Relaxed structures from a DFT study of an N vacancy near the interface of Si3N4 on the polar faces of Al0.25Ga0.75N

They can include metastable forms and reference structures, such as a clean host or a free molecule. Learned potentials proposed many of the starting structures, and made any amorphous part.

A periodic cell (Al40Ga110H42N291Si100, charge +1), relaxed in HSE06:
583
Lattice="11.0371 11.4701 0 -11.9201 11.4701 0 -0.3003 -0.2072 23.7841" pbc="T T T"
H -4.12 10.316 0.013
H 7.321 10.366 0.079
N 0.048 6.641 0.507
N -1.706 12.665 0.473
N 9.769 12.671 0.479
N -0.386 18.088 0.528
N -2.303 4.415 0.678
N -2.738 15.871 0.684
N 5.635 16.466 0.738
N 0.753 3.53 0.836
N -0.886 9.694 0.834
N -7.169 11.072 0.77
N -4.924 13.45 0.797
N 6.565 13.404 0.767
N -8.091 14.183 0.834
N 3.417 14.174 0.823
N 0.322 14.989 0.85
N -5.821 16.493 0.767
N 1.696 20.363 0.848
N -1.332 21.143 0.839
N -3.16 7.375 0.91
N -6.221 8.033 0.91
N 5.277 8.055 0.942
N 2.168 8.941 0.897
N 4.43 11.177 0.929
N 2.668 17.266 0.941
N -3.594 18.836 0.932
N 3.114 5.818 0.958
N -3.987 10.421 1.005
N -10.277 11.884 0.96
N 1.23 11.901 0.992
N 7.523 10.42 1.062
Ga 8.326 13.982 1.245
Ga 1.841 7.147 1.307
Ga -1.31 7.872 1.325
Al -2.2 10.963 1.329
Ga -3.171 13.956 1.252
Ga -1.76 19.32 1.345
Al 0.426 1.689 1.363
Ga -0.503 4.905 1.389
Ga -3.644 5.583 1.428
Al -10.617 10.187 1.435
Al 0.918 10.16 1.408
Al 9.302 10.966 1.357
Ga -5.369 11.739 1.414
Ga -8.55 12.364 1.444
Al -0.022 13.137 1.376
Ga 5.268 14.641 1.408
Ga -6.231 14.657 1.402
Ga -0.963 16.334 1.405
Al 4.325 17.734 1.45
Ga 1.36 18.515 1.376
Ga 2.587 4.119 1.458
Al 4.771 6.278 1.465
Ga -4.475 8.633 1.54
Ga -7.563 9.325 1.497
Ga 3.869 9.316 1.492
Ga 2.924 12.384 1.519
Ga 2.146 15.565 1.466
Ga -4.079 17.035 1.452
Ga 7.009 8.622 1.579
Ga 6.225 11.76 1.62
N -2.683 2.517 3.248
N -2.245 10.941 3.242
N 0.367 1.76 3.275
N -0.509 4.853 3.301
N -1.366 7.846 3.287
N 9.254 10.938 3.264
N -0.079 13.233 3.288
N -3.122 13.985 3.256
N -0.948 16.316 3.315
N -1.802 19.31 3.302
N 0.435 21.545 3.337
N 2.584 4.057 3.403
N -3.651 5.549 3.352
N -6.647 6.324 3.367
N 4.841 6.335 3.383
N 1.744 7.104 3.379
N -4.522 8.614 3.446
N -7.571 9.319 3.419
N 3.945 9.342 3.45
N 0.86 10.104 3.358
N -5.387 11.674 3.363
N -8.419 12.425 3.386
N 3.07 12.436 3.437
N -6.252 14.793 3.357
N 5.24 14.783 3.356
N 2.148 15.523 3.408
N -4.084 17.015 3.373
N 1.303 18.578 3.369
N 6.976 8.616 3.481
N 6.137 11.69 3.496
Ga -2.263 4.299 3.941
Al 3.044 5.839 3.915
Ga -0.916 9.654 3.932
Ga -10.224 11.92 3.923
Ga 1.244 11.915 3.941
Ga -1.817 12.711 3.95
Ga -4.918 13.482 3.927
Al 2.608 17.299 3.929
Ga -1.35 21.112 3.95
Ga -1.365 1.25 3.955
Ga 0.812 3.532 3.962
Ga -0.01 6.619 3.983
Ga -3.132 7.348 3.967
Al -6.251 8.078 4.01
Al 5.23 8.085 4.032
Al 2.154 8.86 3.953
Ga -4.016 10.437 3.966
Ga 7.498 10.416 4.034
Ga -7.124 11.144 4.033
Ga 6.583 13.511 3.997
Ga -8.012 14.23 3.989
Ga 3.476 14.233 4.017
Ga 0.369 14.99 3.975
Ga -2.711 15.752 3.958
Al -5.826 16.527 3.981
Al 5.657 16.529 3.973
Ga -0.463 18.074 4
Ga -3.572 18.803 3.995
Al 1.711 20.321 4
Ga 4.358 11.137 4.077
N -1.376 1.23 5.904
N 0.78 3.546 5.917
N -2.221 4.3 5.893
N -5.367 5.042 5.857
N 3.01 5.841 5.85
N -0.028 6.56 5.94
N -3.139 7.36 5.904
N -6.281 8.128 5.888
N 5.207 8.127 5.913
N -9.309 8.85 5.899
N 2.176 8.858 5.889
N -0.94 9.653 5.888
N -4.052 10.457 5.918
N -10.222 11.931 5.894
N 1.26 11.94 5.913
N -1.818 12.7 5.902
N -4.928 13.428 5.9
N 6.558 13.441 5.944
N -8.02 14.221 5.93
N 0.339 15.017 5.928
N -2.663 15.769 5.907
N -5.804 16.511 5.865
N 2.562 17.314 5.851
N -0.467 18.028 5.948
N -3.574 18.826 5.929
N -1.374 21.119 5.897
N 7.441 10.449 5.968
N -7.106 11.129 5.982
N 4.38 11.136 6.021
N 3.464 14.229 5.951
Ga -2.7 2.507 6.532
Ga 2.575 4.056 6.518
Al -0.489 4.807 6.516
Ga -3.598 5.561 6.489
Ga -6.7 6.323 6.512
Ga 4.779 6.318 6.52
Al 1.73 7.1 6.473
Ga -1.359 7.875 6.525
Ga -4.496 8.645 6.495
Ga 6.984 8.634 6.529
Al -7.579 9.366 6.518
Al 3.898 9.362 6.527
Ga 0.842 10.143 6.54
Ga -2.262 10.916 6.542
Al -5.368 11.683 6.528
Ga -3.156 13.967 6.516
Ga -6.248 14.728 6.533
Ga 2.13 15.525 6.531
Al -0.934 16.272 6.529
Ga -4.042 17.025 6.507
Al 1.284 18.565 6.495
Ga -1.8 19.341 6.548
Ga 0.395 1.742 6.559
Ga -10.637 10.147 6.554
Ga 9.229 10.918 6.566
Al 6.117 11.683 6.557
Ga -8.461 12.436 6.561
Ga 3.017 12.437 6.581
Ga -0.053 13.208 6.567
Ga 5.232 14.739 6.556
N -0.487 4.789 8.413
N -3.651 5.554 8.424
N 1.728 7.096 8.371
N -4.534 8.628 8.439
N -7.559 9.331 8.408
N 3.927 9.329 8.424
N -5.384 11.687 8.432
N -0.931 16.263 8.425
N -4.093 17.025 8.443
N 1.28 18.568 8.384
N 0.419 1.7 8.529
N -2.717 2.501 8.469
N 2.611 4.008 8.48
N -6.653 6.317 8.47
N 4.829 6.315 8.482
N -1.374 7.912 8.469
N 6.95 8.623 8.47
N -10.632 10.191 8.527
N 0.849 10.194 8.524
N -2.268 10.917 8.495
N 9.218 10.914 8.513
N 6.101 11.686 8.458
N -8.497 12.472 8.523
N 2.985 12.474 8.545
N -0.025 13.172 8.54
N -3.164 13.974 8.459
N -6.289 14.755 8.492
N 5.191 14.756 8.507
N 2.168 15.479 8.489
N -1.815 19.381 8.488
Ga -2.278 4.314 9.023
Al -5.37 5.038 9.043
Ga -0.037 6.604 9.01
Ga -3.165 7.362 9.003
Al -6.257 8.096 9.015
Al 5.224 8.087 9.037
Ga -2.724 15.781 9.033
Ga -0.482 18.074 9.034
Ga -3.605 18.827 9.033
Ga -1.385 1.236 9.116
Ga 0.845 3.517 9.125
Ga 3.021 5.816 9.083
Ga -9.324 8.859 9.11
Ga 2.154 8.855 9.1
Ga -4.053 10.41 9.075
Ga 7.432 10.405 9.096
Ga -7.169 11.136 9.056
Ga 4.313 11.131 9.071
Ga -1.836 12.706 9.109
Ga -4.942 13.468 9.089
Ga 6.541 13.468 9.102
Al -8.024 14.23 9.098
Al 3.455 14.232 9.109
Ga 0.396 14.988 9.131
Al -5.815 16.503 9.056
Ga 2.576 17.289 9.083
Ga -0.918 9.694 9.18
Al -10.2 11.925 9.167
Al 1.277 11.924 9.174
Ga -1.356 21.161 9.202
N -2.291 4.311 10.944
N -5.356 5.007 10.931
N -0.025 6.64 10.935
N -3.144 7.383 10.912
N -6.277 8.096 10.901
N 5.212 8.084 10.928
N -3.584 18.852 10.944
N 2.961 5.841 11.033
N -4.055 10.412 11.038
N -7.222 11.049 10.997
N 4.265 11.046 11.021
N -8.023 14.236 10.999
N 3.455 14.241 11.013
N -2.735 15.787 10.958
N -5.798 16.471 10.952
N 2.512 17.317 11.028
N -0.47 18.114 10.96
N -1.413 1.29 11.059
N 0.815 3.495 11.122
N -9.31 8.807 11.08
N 2.175 8.803 11.069
N 7.431 10.407 11.06
N -10.235 11.922 11.093
N 1.254 11.93 11.114
N -1.858 12.768 11.054
N -4.89 13.448 11.06
N 6.588 13.446 11.076
N 0.366 14.971 11.126
N -0.924 9.758 11.203
N -1.367 21.222 11.223
Ga -0.516 4.863 11.508
Ga -6.703 6.285 11.521
Ga -4.505 8.598 11.547
Ga -0.965 16.338 11.528
Al 0.351 1.708 11.646
Al -2.696 2.577 11.568
Ga -3.623 5.621 11.562
Ga 4.776 6.27 11.561
Ga -1.388 7.901 11.585
Ga 6.978 8.596 11.581
Al -7.562 9.271 11.593
Al 3.919 9.258 11.601
Ga -5.462 11.635 11.585
Ga 6.028 11.627 11.607
Al -0.098 13.185 11.646
Al -3.146 14.051 11.573
Ga -6.258 14.698 11.626
Ga 5.228 14.713 11.621
Ga -4.069 17.091 11.591
Ga -1.832 19.371 11.622
Al 1.661 7.068 11.658
Ga -2.357 11.026 11.743
Ga -8.446 12.439 11.697
Ga 3.049 12.443 11.692
Al 1.218 18.544 11.677
Ga 2.597 4.058 11.774
Ga 9.129 11.024 11.757
Ga 2.143 15.537 11.763
Ga -10.543 10.12 11.868
Ga 0.94 10.109 11.854
H 0.235 1.498 13.224
H -0.228 13.005 13.225
H -8.194 12.601 13.288
H 3.426 12.644 13.31
N -2.538 2.939 13.371
N -0.699 5.189 13.431
N -6.494 6.128 13.412
N -4.524 8.277 13.432
N 5.642 11.448 13.443
N -5.851 11.479 13.415
N -3.015 14.426 13.38
N -3.425 5.757 13.475
N 5.002 6.104 13.464
N 1.373 7.146 13.529
N -1.512 7.801 13.476
N 6.965 8.3 13.481
N -1.147 16.671 13.457
N -3.863 17.251 13.512
N -1.951 19.289 13.522
N -7.449 8.698 13.551
N 4.043 8.675 13.555
N 2.467 15.769 13.642
N 0.928 18.622 13.553
N 2.936 4.276 13.654
N -6.369 14.606 13.729
N 5.107 14.639 13.72
N -9.932 9.83 13.824
N 1.583 9.822 13.794
N -2.931 11.477 13.793
N 8.549 11.472 13.833
H -0.037 4.524 13.856
Si -2.342 4.562 13.907
H -7.245 9.633 13.938
H 4.241 9.613 13.938
H -5.398 14.85 13.949
Si -2.793 16.04 13.932
H -0.481 16.007 13.875
Si -3.113 7.399 13.978
Si -6.017 7.628 14.02
Si 5.474 7.615 14.049
H 6.072 14.896 13.95
Si -3.547 18.889 14.032
Si -0.236 6.826 14.083
Si -0.678 18.307 14.121
Si -7.385 16.118 14.212
Si 4.066 16.164 14.161
H 0.433 2.638 14.286
Si 2.369 8.324 14.299
H -2.186 10.989 14.341
H -0.01 14.136 14.282
Si 1.916 19.816 14.314
H 9.295 10.985 14.379
Si -6.35 12.811 14.435
Si 5.1 12.816 14.391
Si -4.551 11.189 14.479
Si 6.93 11.207 14.531
Si -3.118 13.195 14.548
Si 8.378 13.197 14.551
N 0.533 3.379 14.991
N 0.1 14.856 15.008
Si 2.154 3.897 15.113
Si -10.615 10.596 15.118
Si 0.886 10.596 15.073
N -4.693 12.854 15.139
N 6.782 12.885 15.129
Si 1.715 15.383 15.114
N 1.074 12.273 15.335
N -10.43 12.266 15.396
N -0.818 10.656 15.471
N -1.281 22.113 15.541
N -2.298 4.308 15.575
N -2.732 15.789 15.6
N -5.826 7.651 15.734
N -3.057 7.829 15.682
N -1.848 13.309 15.733
N -8.576 14.208 15.706
N 2.927 14.216 15.671
N -1.414 1.83 15.774
N -0.41 6.761 15.827
N 5.674 7.69 15.763
N -4.921 10.171 15.775
N -7.296 11.934 15.758
N 4.195 11.974 15.781
N -3.488 19.338 15.755
N 6.58 10.258 15.906
N -7.24 16.303 15.945
N 4.194 16.377 15.884
N -0.848 18.245 15.877
Si -0.884 3.45 16
N 2.789 7.996 15.994
Si -1.324 14.92 16.013
N 2.33 19.498 16.009
Si -0.132 0.799 16.145
Si -0.564 12.277 16.075
Si -8.924 12.648 16.142
Si 2.558 12.655 16.098
H -2.453 5.1 16.183
N 1.923 5.237 16.247
H -2.882 16.582 16.206
Si -4.475 8.578 16.269
Si 7.005 8.626 16.32
N 1.485 16.681 16.301
H 6.146 13.689 16.632
Si -1.697 7.566 16.685
Si -7.136 7.919 16.734
N 1.252 9.994 16.701
Si 4.14 14.875 16.699
Si 4.348 7.92 16.752
N -10.237 10.005 16.756
Si -6.249 10.857 16.756
Si 5.155 10.877 16.805
Si -7.411 14.812 16.836
Si -2.132 19.036 16.765
H -5.539 13.517 16.923
Si 3.416 5.393 17.049
Si 0.454 5.726 16.976
Si 0.025 17.2 17.014
Si -0.393 10.197 17.098
Si 2.982 16.847 17.075
Si -0.847 21.657 17.157
N 5.488 14.087 17.328
N -0.441 4.194 17.446
Si 2.447 9.104 17.412
Si -8.999 9.153 17.44
N -7.27 9.564 17.367
N 4.174 9.567 17.362
N -0.867 15.656 17.465
H -4.681 6.053 17.645
N -6.26 13.828 17.579
N -1.242 8.911 17.684
N 2.124 12.763 17.746
H -5.105 17.519 17.717
N -0.594 11.793 17.792
N -9.355 12.823 17.789
N -1.671 20.38 17.802
N -0.2 0.293 17.873
N -2.081 6.437 17.9
N 4.065 6.684 17.966
N -4.434 8.756 17.989
N -5.136 11.582 18.007
H 1.388 12.137 18.048
N 3.167 15.405 18.043
N -2.511 17.87 17.959
N 3.601 18.157 17.956
N 3.477 4.006 18.062
N 6.986 8.815 18.052
H -9.917 12.09 18.193
N 6.075 11.63 18.254
H 8.41 13.611 18.297
N 0.566 6.7 18.4
H -3.122 13.574 18.432
N 0.157 18.202 18.44
Si -3.551 6.024 18.588
Si -4.164 10.363 18.7
Si -3.973 17.413 18.657
Si 7.226 10.408 18.808
Si 5.546 13.21 18.79
Si 2.377 14.091 18.751
Si -9.263 14.196 18.796
Si -1.433 3.895 18.89
Si -1.854 15.322 18.904
N -1.862 2.209 18.963
Si -6.057 12.734 18.998
N -2.258 13.645 18.963
N 2.06 8.738 19.098
N -3.113 4.483 19.177
Si -0.933 6.51 19.212
N -9.397 8.841 19.184
Si -1.544 12.114 19.244
N -3.554 15.861 19.216
Si -1.333 17.933 19.244
N -2.559 10.679 19.278
Si 9.875 12.155 19.284
Si -1.448 9.291 19.36
N 8.873 10.683 19.37
Si -1.862 20.752 19.491
Si 6.517 8.049 19.571
Si -5.004 8.123 19.556
Si 4.247 6.17 19.669
Si 1.565 7.213 19.735
N 3.816 13.419 19.667
Si 3.821 17.762 19.675
N 1.28 3.016 19.821
N -6.98 11.389 19.802
Si 1.153 18.733 19.781
N -0.569 4.966 19.92
N 1.159 14.484 19.914
N -0.923 16.376 19.922
N -8.118 13.747 19.974
N -6.495 16.322 20.023
N 4.96 16.363 20.034
N 2.535 5.814 20.103
N -4.019 6.834 20.072
N -1.636 7.794 20.118
N -6.605 7.919 20.125
N -0.072 9.985 20.073
N 2.128 17.331 20.116
N -4.392 18.293 20.105
N 4.929 7.778 20.23
N -4.87 9.753 20.152
N -5.528 13.907 20.23
N 6.105 14.064 20.168
N -2.01 19.211 20.171
Si -4.346 4.219 20.306
N 6.587 9.698 20.257
Si 1.699 10.025 20.281
N 3.726 10.445 20.251
Si -4.811 15.467 20.304
Si -9.796 10.055 20.425
N -9.82 11.779 20.36
N 1.691 11.815 20.381
N -0.519 21.36 20.433
Si 1.097 4.64 20.462
Si 0.776 16.113 20.474
Si -6.722 9.743 20.647
Si 3.339 11.998 20.624
Si -7.025 14.792 20.625
Si 4.534 14.767 20.565
Si -8.183 12.184 20.655
Si 4.902 9.44 20.791
H -0.411 10.647 20.773
Si 1.101 1.598 20.903
Si 0.697 13.049 20.934
H -0.864 22.175 20.949
N -0.53 0.937 20.995
N -0.932 12.429 20.978
N 0.631 7.313 21.301
Si -2.808 7.375 21.293
H 0.146 8.206 21.272
Si -3.19 18.786 21.325
N 0.259 18.811 21.394
H -0.301 19.662 21.351
N -8.367 9.884 21.516
H 1.854 9.491 21.65
Si 7.349 10.046 21.809
Si -4.241 10.086 21.752
N -4.156 4.38 22.048
N -3.542 11.73 22.016
N -4.565 15.76 22.035
N 7.926 11.701 22.078
N 0.751 4.824 22.17
N -1.951 6.032 22.189
N -3.324 8.723 22.154
N 8.244 8.694 22.177
N -5.969 10.148 22.241
N 4.045 15.002 22.187
N 0.373 16.269 22.182
N -2.349 17.457 22.203
H -4.345 12.289 22.323
N -7.88 12.4 22.329
N 3.676 12.356 22.286
N -7.41 15.091 22.273
Si -1.662 1.256 22.4
N 1.646 2.29 22.392
N -1.393 3.033 22.387
H -6.172 6.083 22.374
H 5.48 6.11 22.38
N 5.521 10.053 22.366
Si -2.102 12.709 22.378
N 1.224 13.717 22.439
N -1.797 14.492 22.395
Si -0.179 6.245 22.474
H 7.158 12.218 22.518
Si -0.58 17.677 22.498
Si -2.528 4.422 22.697
Si -2.955 15.844 22.699
Si -7.444 10.822 22.806
Si -6.153 16.195 22.801
Si 5.274 16.196 22.773
Si 0.36 3.353 22.901
Si 2.944 13.842 22.908
Si -8.513 13.872 22.902
Si -0.068 14.805 22.916
Si 4.475 11.145 23.098
H -1.196 9.476 23.596
H 1.463 20.151 23.613
H -1.67 20.927 23.601
H -3.512 7.338 23.685
H -6.494 7.888 23.676
H 5 7.88 23.709
H -3.957 18.783 23.709
